Relaxed structures from a DFT study of these cases:
- an O vacancy with 2 N in place of 2 O beside it near the interface of amorphous Al2O3 on amorphous InGaZnO4
- an O vacancy near the interface of amorphous Al2O3 on amorphous InGaZnO4

They can include metastable forms and reference structures, such as a clean host or a free molecule. Learned potentials proposed many of the starting structures, and made any amorphous part.

A periodic cell (Al52Ga20In20N2O155Zn20, charge +2), relaxed in r2SCAN:
269
Lattice="11 0 0 0 11 0 0 0 25.6374" pbc="T T T"
O 7.602 9.496 0.232
Ga 8.303 3.746 0.305
O 0.294 9.923 0.256
In 2.594 3.949 0.513
Zn 6.935 0.249 0.69
Zn 3.583 0.529 0.682
O 5.727 7.19 0.664
Ga 5.708 5.301 1.095
O 8.996 5.31 1.095
In 3.6 7.52 1.088
O 1.414 7.724 1.141
In 9.429 9.101 1.087
O 5.875 3.229 1.183
In 10.977 6.149 1.177
O 3.856 5.389 1.335
O 3.096 2.189 1.64
O 9.087 2.693 1.638
O 3.357 9.807 1.608
Zn 10.997 2.88 1.656
O 0.405 0.964 1.77
Zn 1.482 9.641 1.859
O 0.936 4.46 2.174
O 5.804 0.282 2.334
O 9.635 7.525 2.543
O 8.806 10.591 2.525
Ga 5.798 2.105 2.574
O 6.408 5.551 2.886
Zn 8.454 5.792 2.95
Ga 10.383 0.3 3.139
O 4.334 7.696 3.099
Ga 2.846 2.007 3.436
Zn 8.843 2.838 3.546
O 0.392 9.701 3.5
In 4.308 9.883 3.493
O 1.042 6.699 3.683
O 7.144 2.061 3.846
O 4.594 2.684 3.883
Zn 4.977 4.695 3.976
Ga 1.319 4.854 3.964
Ga 10.723 7.954 3.986
O 2.922 0.35 4.184
Zn 2.869 7.104 4.217
In 7.429 10.917 4.215
O 9.326 4.533 4.255
In 6.065 7.325 4.313
O 1.625 2.985 4.352
O 10.076 1.442 4.548
O 6.057 9.393 4.477
O 3.186 5.182 4.557
Zn 1.604 10.149 5.01
O 7.944 6.9 5.056
O 2.953 8.794 5.109
Ga 5.694 2.395 5.497
O 6.15 4.21 5.547
Zn 0.076 2.906 5.629
O 8.771 10.08 5.628
O 10.657 8.085 5.788
O 0.794 4.875 5.866
O 6.601 0.905 5.998
In 8.269 4.975 5.971
O 5.069 6.78 6.126
In 2.739 4.029 6.347
O 4.082 2.311 6.535
In 9.79 0.52 6.694
Zn 0.253 6.478 6.745
In 8.685 8.226 6.674
O 0.849 10.703 6.71
In 3.848 8.218 6.912
Zn 2.676 0.897 6.977
O 9.65 2.646 7.047
O 1.434 2.525 7.152
O 4.158 10.335 7.235
Zn 5.603 5.326 7.349
O 9.378 6.234 7.427
O 1.734 7.596 7.6
In 6.348 10.788 7.696
O 7.374 4.41 7.793
O 6.997 8.775 7.846
Ga 0.768 9.203 7.83
O 3.93 4.48 8.031
O 8.378 0.383 8.309
In 7.998 2.524 8.512
Ga 4.289 2.67 8.491
O 10.073 8.891 8.513
O 5.968 1.879 8.61
In 0.144 3.065 8.74
O 3.23 1.131 8.99
Zn 8.431 5.497 9.044
O 4.14 8.266 9.036
Ga 3.77 10.178 9.08
O 10.87 1.039 9.251
O 5.885 6.029 9.282
O 1.889 9.729 9.284
Zn 2.178 7.551 9.573
In 6.243 8.073 9.643
O 9.351 3.81 9.683
Zn 1.559 0.55 9.939
O 5.507 10.391 9.857
O 1.514 3.914 10.041
Ga 9.877 7.887 10.087
In 9.344 0.124 10.302
Ga 4.62 5.216 10.306
O 8.234 6.986 10.312
O 4.405 3.357 10.388
O 0.401 6.942 10.425
Zn 5.923 1.416 10.508
O 7.869 1.623 10.6
O 3.126 6.315 10.73
Ga 2.737 3.052 11.184
O 9.597 9.307 11.282
O 2.139 1.376 11.576
In 0.956 5.314 11.625
In 9.021 2.926 11.715
O 3.169 9.19 11.744
Ga 4.102 7.456 11.898
O 5.744 8.457 11.916
Zn 4.767 10.28 11.852
O 5.308 5.821 12.068
Zn 7.442 6.198 12.113
O 5.152 1.092 12.189
O 10.137 0.933 12.25
O 10.793 3.658 12.342
O 2.561 4.19 12.617
O 7.774 4.382 12.572
Ga 0.868 1.182 12.855
Ga 9.665 8.93 13.088
O 8.152 7.76 13.285
Ga 2.146 9.048 13.277
Zn 3.963 5.155 13.393
O 3.207 7.22 13.478
O 0.411 8.259 13.478
O 7.966 1.968 13.613
Ga 6.189 1.233 13.686
O 0.235 5.646 13.691
Ga 6.53 8.586 13.679
O 1.49 10.735 13.82
Al 10.921 3.964 14.121
N 6.45 10.403 14.146
Al 7.584 3.728 14.226
O 0.582 2.248 14.348
O 9.524 10.044 14.546
Al 0.439 6.991 14.73
In 9.562 1.161 14.782
N 5.852 2.775 14.795
O 9.314 3.638 14.967
O 7.329 5.389 15.031
O 3.05 9.192 15.006
O 5.689 7.631 15.212
O 4.103 5.674 15.312
Al 3.586 7.509 15.286
Al 1.95 10.453 15.565
O 1.888 6.762 15.687
O 9.947 7.34 15.709
O 3.037 3.417 15.75
O 0.65 4.232 15.932
Al 5.787 5.824 15.856
Al 6.962 10.37 15.876
Al 8.511 6.33 16.038
Al 1.373 2.5 16.061
Al 2.376 5.048 16.053
Al 9.765 9.132 16.109
O 2.276 1.019 16.205
O 8.123 0.549 16.301
Al 4.685 3.016 16.314
O 7.963 8.886 16.31
O 0.464 9.715 16.322
O 10.596 1.889 16.651
Al 9.781 3.53 16.778
O 5.583 9.786 16.845
O 5.653 4.398 17.003
Al 6.469 8.231 17.036
O 8.982 5.121 17.218
O 6.973 6.53 17.218
O 4.002 7.671 17.27
O 8.034 2.884 17.391
O 2.755 10.198 17.596
O 4.463 1.943 17.708
Al 7.271 4.401 17.709
O 2.518 5.234 17.808
Al 4.203 9.354 17.839
Al 7.984 1.234 17.904
Al 2.752 1.109 18.023
O 1.639 2.621 18.027
Al 1.016 9.642 18.03
Al 2.758 6.889 18.338
O 10.403 3.554 18.545
O 1.425 8.011 18.518
O 10.201 9.143 18.496
O 6.57 0.509 18.641
Al 10.971 1.804 18.648
Al 1.221 4.316 18.697
O 0.923 0.223 18.827
O 6.756 8.47 18.785
O 9.384 0.886 18.882
O 0.198 5.793 18.885
Al 9.545 5.1 19.24
Al 7.313 6.837 19.297
Al 10.778 7.492 19.262
Al 5.213 1.561 19.363
O 7.516 4.886 19.373
O 9.043 6.896 19.357
O 4.571 9.384 19.621
O 3.475 0.954 19.725
Al 9.522 10.318 19.674
Al 6.41 9.986 19.829
O 3.482 6.755 19.937
O 0.538 1.944 20.439
O 6.054 2.855 20.387
O 1.933 4.269 20.37
O 5.967 6.436 20.391
O 8.036 10.154 20.519
Al 0.996 0.219 20.728
O 5.612 0.415 20.848
Al 6.162 4.665 20.829
Al 4.851 7.811 20.755
O 2.154 9.842 20.859
Al 3.824 10.597 20.898
O 9.824 4.75 20.957
O 0.199 7.523 20.988
Al 2.988 5.514 21.092
O 10.498 10.348 21.09
Al 1.34 3.024 21.508
O 6.204 8.837 21.469
O 4.412 4.593 21.646
Al 6.628 1.704 21.803
Al 0.1 5.823 21.848
Al 1.725 8.231 21.801
O 3.628 8.221 22.028
O 8.299 2.367 22.241
O 1.855 6.302 22.186
Al 7.621 9.639 22.161
O 7.227 4.886 22.311
Al 8.913 4.221 22.404
O 1.014 0.507 22.542
O 2.734 2.463 22.501
O 0.466 3.996 22.657
O 3.911 10.973 22.73
Al 4.169 3.392 22.935
Al 10.636 10.263 22.894
O 7.014 0.135 23.001
O 9.088 9.094 23.005
O 5.65 2.445 23.111
O 9.812 5.98 23.093
Al 2.496 0.859 23.316
O 0.805 8.89 23.289
O 5.051 6.438 23.617
Al 6.61 5.772 23.732
Al 4.173 7.909 23.656
Al 5.378 10.84 23.736
Al 9.299 7.486 23.793
Al 8.723 1.732 23.866
O 10.017 0.542 24.193
O 9.338 3.559 24.207
O 7.602 7.181 24.212
O 5.389 9.135 24.252
Al 0.127 3.935 24.354
O 4.082 3.485 24.697
O 2.855 8.061 24.779
O 2.172 0.529 24.973
Al 5.738 2.661 25.026
Al 1.071 8.41 25.031
O 6.713 4.613 25.107
O 5.219 0.828 25.215
O 7.53 1.968 25.184
O 1.022 5.155 25.226
Al 6.582 8.238 25.222
O 10.291 7.678 25.251
O 0.6 2.574 25.365
Al 0.466 0.746 25.523

A periodic cell (Al52Ga20In20N2O155Zn20, charge +2), relaxed in r2SCAN:
269
Lattice="11 0 0 0 11 0 0 0 25.6374" pbc="T T T"
O 7.568 9.493 0.219
O 0.276 9.915 0.225
Ga 8.285 3.765 0.296
In 2.569 3.96 0.503
Zn 6.933 0.262 0.672
Zn 3.544 0.548 0.684
O 5.698 7.191 0.659
Ga 5.681 5.307 1.089
O 8.963 5.324 1.115
In 3.574 7.524 1.075
O 1.387 7.723 1.135
In 9.404 9.096 1.052
O 5.824 3.236 1.167
In 10.949 6.147 1.185
O 3.828 5.398 1.321
O 3.072 2.206 1.65
O 9.088 2.707 1.613
Zn 0 2.889 1.629
O 3.334 9.82 1.599
O 0.393 0.968 1.732
Zn 1.455 9.647 1.837
O 0.924 4.47 2.185
O 5.814 0.288 2.347
O 9.629 7.551 2.54
O 8.789 10.617 2.453
Ga 5.781 2.123 2.563
O 6.385 5.559 2.875
Zn 8.436 5.825 2.978
Ga 10.364 0.306 3.089
O 4.292 7.707 3.091
Ga 2.84 2.026 3.446
Zn 8.843 2.885 3.516
O 0.39 9.732 3.499
In 4.259 9.885 3.495
O 1.024 6.712 3.702
O 7.15 2.098 3.806
O 4.592 2.691 3.892
Zn 4.986 4.697 3.983
Ga 1.326 4.874 3.977
Ga 10.718 7.988 3.978
In 7.365 10.915 4.101
O 2.9 0.367 4.187
Zn 2.847 7.124 4.235
O 9.351 4.55 4.274
In 6.016 7.325 4.303
O 1.634 3.013 4.374
O 10.097 1.475 4.489
O 6.009 9.393 4.48
O 3.2 5.203 4.56
O 7.92 6.884 4.992
Zn 1.581 10.192 5.046
O 2.923 8.822 5.123
Ga 5.733 2.422 5.486
O 6.182 4.233 5.546
O 8.742 10.051 5.471
Zn 0.117 2.957 5.655
O 10.642 8.121 5.785
O 6.624 0.901 5.922
O 0.844 4.91 5.911
In 8.269 4.988 5.978
O 5.07 6.831 6.155
In 2.796 4.052 6.364
In 9.745 0.541 6.466
O 4.156 2.335 6.573
In 8.648 8.22 6.568
O 0.788 10.744 6.736
Zn 0.281 6.534 6.751
In 3.827 8.273 6.923
O 9.73 2.633 7.045
Zn 2.756 0.94 7.055
O 1.507 2.516 7.167
O 4.138 10.401 7.26
Zn 5.644 5.4 7.396
O 9.39 6.305 7.412
O 1.715 7.686 7.646
In 6.381 10.785 7.606
O 7.42 4.449 7.829
O 7.052 8.783 7.804
Ga 0.787 9.299 7.91
O 3.989 4.518 8.018
O 8.447 0.408 8.152
In 8.092 2.555 8.51
Ga 4.434 2.727 8.515
O 6.09 1.867 8.587
O 10.124 9.061 8.722
In 0.244 3.024 8.765
O 4.169 8.33 9.03
O 3.348 1.191 9.125
Zn 8.513 5.547 9.056
Ga 3.876 10.247 9.144
O 5.948 6.117 9.337
O 1.966 9.801 9.325
O 10.956 1.145 9.619
Zn 2.284 7.691 9.63
O 9.446 3.815 9.666
In 6.27 8.162 9.656
O 5.706 10.349 9.744
In 9.382 10.908 9.999
Zn 1.662 0.531 10.129
O 1.664 3.791 10.077
Ga 9.997 7.899 10.22
O 4.581 3.435 10.347
O 8.337 7.038 10.336
Zn 6.155 1.199 10.439
Ga 4.735 5.279 10.406
O 0.55 6.987 10.466
O 8.091 1.505 10.603
O 3.223 6.399 10.783
Ga 2.977 2.933 11.161
O 9.759 9.375 11.391
In 1.355 5.344 11.523
O 2.271 1.351 11.746
In 9.227 2.917 11.685
O 3.248 9.294 11.839
O 5.175 1.23 12.038
O 5.777 8.491 11.995
Zn 7.463 6.283 12.079
Ga 4.178 7.431 12.094
O 5.393 5.857 12.151
O 10.723 4.254 12.322
Zn 4.755 10.37 12.35
O 2.873 4.179 12.51
O 7.905 4.449 12.474
O 10.247 1.232 12.69
Ga 1.047 1.277 13.082
Ga 9.742 8.89 13.174
O 8.183 7.811 13.286
Ga 2.19 9.075 13.347
Ga 6.236 1.499 13.5
Zn 4.454 4.52 13.506
O 0.467 8.149 13.506
O 3.113 7.35 13.569
O 7.99 2.113 13.693
Ga 6.605 8.685 13.721
Al 0.003 4.072 14.03
N 6.107 10.57 14.024
O 1.448 10.722 13.954
N 5.863 3.337 14.124
Al 7.756 3.954 14.178
O 0.912 2.6 14.346
O 1.069 5.438 14.286
O 9.497 9.95 14.648
In 9.475 1.053 14.763
O 9.457 3.896 14.899
Al 0.658 7.039 14.882
O 7.386 5.527 15.073
O 3.127 9.265 15.101
O 5.702 7.71 15.212
O 4.1 5.712 15.25
Al 3.666 7.558 15.333
O 10.138 7.249 15.722
Al 1.969 10.445 15.686
O 2.937 3.474 15.791
Al 2.208 5.11 15.786
Al 5.777 5.837 15.824
Al 6.413 10.719 15.775
Al 1.338 2.516 16.125
Al 8.527 6.536 16.128
O 2.001 6.922 16.05
Al 9.806 9.017 16.185
O 7.887 0.412 16.267
O 2.247 1.027 16.302
O 8.11 8.367 16.348
O 10.503 1.887 16.449
O 0.489 9.658 16.374
O 0.617 4.251 16.511
Al 9.789 3.594 16.733
O 5.609 4.336 16.911
O 5.525 9.78 16.882
Al 6.473 8.234 17.019
O 7.985 2.875 17.214
Al 3.991 3.687 17.171
O 8.911 5.166 17.229
O 6.755 6.463 17.343
O 4.084 7.663 17.299
Al 7.241 4.404 17.642
O 2.728 10.179 17.674
Al 7.87 1.241 17.835
O 2.774 5.051 17.757
Al 4.166 9.309 17.906
O 4.214 2.199 18.034
O 1.508 2.524 18.107
Al 0.992 9.588 18.091
Al 2.622 1.063 18.157
Al 2.731 6.832 18.184
Al 1.102 4.287 18.465
O 10.156 9.098 18.481
O 6.425 0.59 18.623
O 10.238 3.472 18.566
O 1.403 7.955 18.555
O 9.296 0.83 18.784
Al 10.865 1.787 18.76
O 0.152 5.756 18.803
O 6.756 8.519 18.77
O 0.846 0.188 18.861
Al 9.465 5.055 19.219
Al 7.238 6.817 19.221
Al 10.726 7.434 19.243
O 7.454 4.798 19.349
O 8.979 6.852 19.336
Al 5.099 1.569 19.496
O 4.54 9.354 19.654
Al 9.461 10.289 19.652
O 3.36 0.859 19.848
O 3.448 6.725 19.844
Al 6.358 9.993 19.838
O 1.855 4.244 20.241
O 5.939 6.411 20.364
O 0.435 1.892 20.507
O 6.003 2.832 20.462
O 7.979 10.207 20.523
Al 4.816 7.764 20.731
Al 0.956 0.171 20.758
Al 6.138 4.646 20.817
O 5.562 0.386 20.884
O 9.777 4.732 20.942
O 2.073 9.756 20.851
Al 2.926 5.475 20.97
O 0.117 7.474 20.971
Al 3.755 10.483 20.964
O 10.435 10.322 21.079
Al 1.307 3.044 21.441
O 6.179 8.806 21.46
O 4.348 4.581 21.596
Al 6.595 1.68 21.839
Al 0.055 5.789 21.824
Al 1.666 8.17 21.771
O 3.6 8.212 21.998
O 1.827 6.274 22.103
Al 7.575 9.631 22.156
O 8.264 2.355 22.253
O 7.187 4.876 22.306
Al 8.868 4.211 22.393
O 2.685 2.455 22.463
O 0.993 0.422 22.56
O 0.46 4.007 22.628
O 3.859 10.938 22.761
Al 4.12 3.397 22.91
Al 10.59 10.22 22.889
O 6.968 0.118 23.017
O 9.043 9.079 22.999
O 5.6 2.439 23.124
O 9.782 5.955 23.089
Al 2.459 0.867 23.311
O 0.742 8.818 23.268
O 5.014 6.418 23.6
Al 4.14 7.89 23.633
Al 6.576 5.766 23.724
Al 9.27 7.467 23.78
Al 5.335 10.824 23.756
Al 8.708 1.737 23.876
O 9.986 0.531 24.187
O 9.318 3.559 24.197
O 7.572 7.171 24.204
O 5.351 9.115 24.245
Al 0.107 3.947 24.326
O 4.033 3.486 24.677
O 2.821 8.044 24.759
O 2.15 0.55 24.972
Al 5.696 2.662 25.016
Al 1.039 8.385 25.015
O 6.691 4.615 25.103
O 5.191 0.823 25.228
O 7.502 1.974 25.184
O 0.988 5.163 25.221
O 10.254 7.662 25.246
Al 6.553 8.231 25.212
O 0.576 2.581 25.334
Al 0.438 0.747 25.496

A periodic cell (Al52Ga20In20N2O155Zn20, charge +3, net moment 1 μB), relaxed in r2SCAN:
269
Lattice="11 0 0 0 11 0 0 0 25.6374" pbc="T T T"
Ga 8.284 3.745 0.1
O 7.591 9.479 0.183
O 0.285 9.902 0.216
In 2.61 3.968 0.499
Zn 6.863 0.161 0.74
Zn 3.536 0.543 0.679
O 5.734 7.198 0.667
In 9.418 9.087 1.033
Ga 5.7 5.307 1.09
In 3.612 7.541 1.07
O 1.423 7.728 1.136
O 5.807 3.223 1.153
O 9.005 5.216 1.185
In 0.024 6.15 1.238
O 3.851 5.408 1.32
O 3.019 2.194 1.649
Zn 0.091 2.875 1.6
O 9.137 3.01 1.617
O 3.329 9.827 1.613
O 0.275 0.962 1.685
Zn 1.452 9.641 1.831
O 0.954 4.455 2.202
O 5.749 0.272 2.367
O 8.737 10.614 2.418
O 9.607 7.523 2.52
Ga 5.787 2.117 2.554
O 6.387 5.55 2.876
Zn 8.414 5.845 3.047
Ga 10.316 0.279 3.08
O 4.284 7.701 3.096
Ga 2.833 2.02 3.457
O 0.346 9.713 3.472
In 4.222 9.877 3.525
Zn 8.852 2.899 3.562
O 7.2 2.043 3.724
O 0.971 6.685 3.664
O 4.593 2.673 3.879
Zn 4.967 4.694 3.981
Ga 1.31 4.852 3.999
Ga 10.679 7.971 3.981
In 7.331 10.896 4.102
O 2.858 0.36 4.205
Zn 2.802 7.105 4.177
O 9.35 4.563 4.301
In 5.986 7.318 4.326
O 1.621 2.994 4.39
O 10.079 1.468 4.459
O 5.972 9.386 4.511
O 3.18 5.195 4.569
O 7.9 6.88 4.987
Zn 1.526 10.173 5.031
O 2.858 8.79 5.098
O 8.722 10.032 5.447
Ga 5.669 2.416 5.507
O 6.167 4.202 5.517
Zn 0.094 2.947 5.666
O 10.616 8.11 5.786
O 6.601 0.916 5.909
O 0.823 4.901 5.914
In 8.228 4.971 5.991
O 5.056 6.793 6.175
In 9.697 0.543 6.442
In 2.762 4.048 6.392
O 4.097 2.308 6.558
In 8.617 8.218 6.584
O 0.734 10.727 6.719
Zn 0.231 6.506 6.765
In 3.75 8.207 6.893
Zn 2.684 0.913 6.998
O 9.672 2.623 7.013
O 1.453 2.508 7.168
O 4.122 10.353 7.194
Zn 5.602 5.366 7.433
O 9.338 6.296 7.402
O 1.662 7.638 7.644
In 6.312 10.781 7.592
O 7.364 4.427 7.827
O 7.01 8.793 7.819
Ga 0.719 9.244 7.864
O 3.969 4.457 8.048
O 8.386 0.393 8.117
In 8.042 2.535 8.49
Ga 4.356 2.657 8.525
O 6.028 1.815 8.6
O 10.059 9.037 8.701
In 0.214 3.054 8.769
O 3.255 1.132 9.036
Zn 8.476 5.528 9.048
O 4.104 8.28 8.979
Ga 3.78 10.202 9.051
O 1.888 9.789 9.257
O 5.9 6.034 9.401
O 9.405 3.823 9.611
In 6.193 8.086 9.612
O 10.844 1.209 9.71
Zn 2.241 7.667 9.676
O 5.558 10.309 9.81
O 1.623 3.916 10.015
In 9.302 10.878 9.955
Zn 1.571 0.51 10.059
Ga 9.937 7.896 10.234
O 8.283 7.012 10.323
O 4.502 3.297 10.393
Ga 4.687 5.153 10.447
Zn 6.091 1.292 10.498
O 0.494 7.004 10.495
O 8.04 1.503 10.572
O 3.195 6.301 10.759
Ga 2.789 2.985 11.143
O 9.64 9.378 11.379
In 9.283 2.852 11.583
O 2.151 1.359 11.664
In 1.233 5.388 11.655
O 3.124 9.137 11.68
Zn 4.695 10.192 11.778
Zn 7.477 6.156 12.038
O 5.691 8.379 11.977
O 5.28 0.927 12.145
Ga 4.129 7.264 12.079
O 5.357 5.682 12.226
O 10.918 3.82 12.278
O 7.98 4.335 12.429
O 2.802 4.163 12.538
O 10.088 1.177 12.83
Ga 0.942 1.286 13.03
Ga 9.667 8.938 13.186
O 8.169 7.727 13.268
Ga 2.166 9.077 13.272
O 3.054 7.317 13.512
O 0.403 8.31 13.536
Zn 4.361 4.308 13.574
Ga 6.541 8.492 13.669
Ga 6.052 1.263 13.751
O 0.627 5.675 13.783
O 1.519 10.759 13.863
Al 0.115 4.036 14.048
O 7.658 2.147 14.121
Al 7.946 3.937 14.12
N 6.502 10.366 14.24
O 0.991 2.537 14.35
N 5.099 2.694 14.566
O 9.347 9.973 14.676
Al 0.536 7.058 14.805
In 9.472 1.161 14.874
O 9.532 3.759 14.864
O 7.373 5.44 14.964
O 3.162 9.268 15.029
Al 3.607 7.528 15.23
O 5.64 7.609 15.157
O 4.078 5.689 15.296
Al 2.02 10.496 15.581
Al 5.774 5.729 15.77
O 10.048 7.361 15.767
O 2.967 3.51 15.892
O 1.953 6.907 15.852
Al 7.167 10.137 15.945
Al 1.403 2.569 16.111
Al 2.382 5.153 16.107
Al 8.457 6.569 16.098
O 0.646 4.34 16.171
O 2.301 1.063 16.254
O 7.919 8.492 16.308
Al 9.821 9.132 16.281
O 0.527 9.755 16.31
Al 4.546 2.962 16.36
O 10.611 1.941 16.549
O 8.333 0.226 16.55
Al 9.904 3.66 16.713
O 5.734 4.216 16.798
O 5.657 9.803 16.81
Al 6.201 8.088 17.047
O 8.931 5.176 17.141
O 6.787 6.41 17.242
O 8.076 2.84 17.257
O 4.169 7.755 17.343
Al 7.304 4.365 17.613
O 2.785 10.236 17.636
O 4.418 1.929 17.77
Al 8.003 1.248 17.939
O 2.591 5.306 17.869
Al 4.27 9.476 17.854
Al 1.059 9.676 18.012
Al 2.714 1.126 18.086
O 1.609 2.631 18.088
Al 2.814 6.976 18.327
O 10.15 9.168 18.359
O 10.361 3.57 18.528
O 1.43 8.05 18.523
Al 1.22 4.377 18.634
O 6.561 0.548 18.671
Al 10.96 1.858 18.707
O 0.906 0.24 18.834
O 0.16 5.808 18.824
O 6.696 8.449 18.761
O 9.39 0.952 18.954
Al 9.517 5.103 19.218
Al 7.279 6.81 19.235
Al 10.768 7.489 19.212
O 7.493 4.851 19.311
O 9.011 6.907 19.297
Al 5.189 1.564 19.391
O 4.595 9.452 19.639
Al 9.537 10.334 19.631
O 3.465 0.964 19.794
Al 6.424 9.993 19.823
O 3.506 6.813 19.944
O 1.906 4.316 20.341
O 6.022 2.887 20.369
O 5.984 6.444 20.399
O 0.528 1.946 20.479
O 8.058 10.123 20.488
Al 0.995 0.223 20.739
Al 6.16 4.684 20.799
Al 4.873 7.831 20.751
O 5.655 0.437 20.905
O 9.807 4.743 20.933
O 0.197 7.528 20.928
O 2.149 9.844 20.852
Al 3.814 10.585 20.935
Al 2.989 5.538 21.059
O 10.509 10.312 21.051
Al 1.339 3.071 21.485
O 6.212 8.86 21.482
O 4.402 4.599 21.633
Al 6.6 1.794 21.74
Al 0.105 5.842 21.798
Al 1.723 8.219 21.76
O 3.644 8.275 22.012
Al 7.654 9.613 22.133
O 8.268 2.336 22.249
O 1.869 6.334 22.159
O 7.217 4.859 22.29
Al 8.919 4.208 22.399
O 2.712 2.463 22.482
O 1.001 0.46 22.558
O 0.483 4.044 22.64
O 3.911 10.989 22.749
Al 4.15 3.389 22.91
Al 10.643 10.208 22.858
O 9.833 6.031 23.025
O 9.1 9.068 22.98
O 7.124 0.119 23.091
O 5.627 2.411 23.108
Al 2.478 0.869 23.312
O 0.794 8.839 23.27
O 5.06 6.468 23.603
Al 4.164 7.928 23.635
Al 6.605 5.772 23.692
Al 5.388 10.851 23.73
Al 8.47 1.366 23.756
Al 9.312 7.476 23.777
O 9.952 0.456 24.148
O 9.326 3.74 24.173
O 7.615 7.158 24.204
O 5.388 9.146 24.235
Al 0.106 3.964 24.328
O 4.064 3.473 24.674
O 2.857 8.066 24.772
O 2.143 0.544 24.969
Al 5.701 2.641 25.025
Al 1.069 8.382 25.01
O 6.687 4.631 25.092
O 5.219 0.812 25.231
O 7.534 1.97 25.174
Al 6.57 8.215 25.183
O 0.528 2.556 25.295
O 1.015 5.142 25.257
O 10.28 7.632 25.264
Al 0.404 0.732 25.445
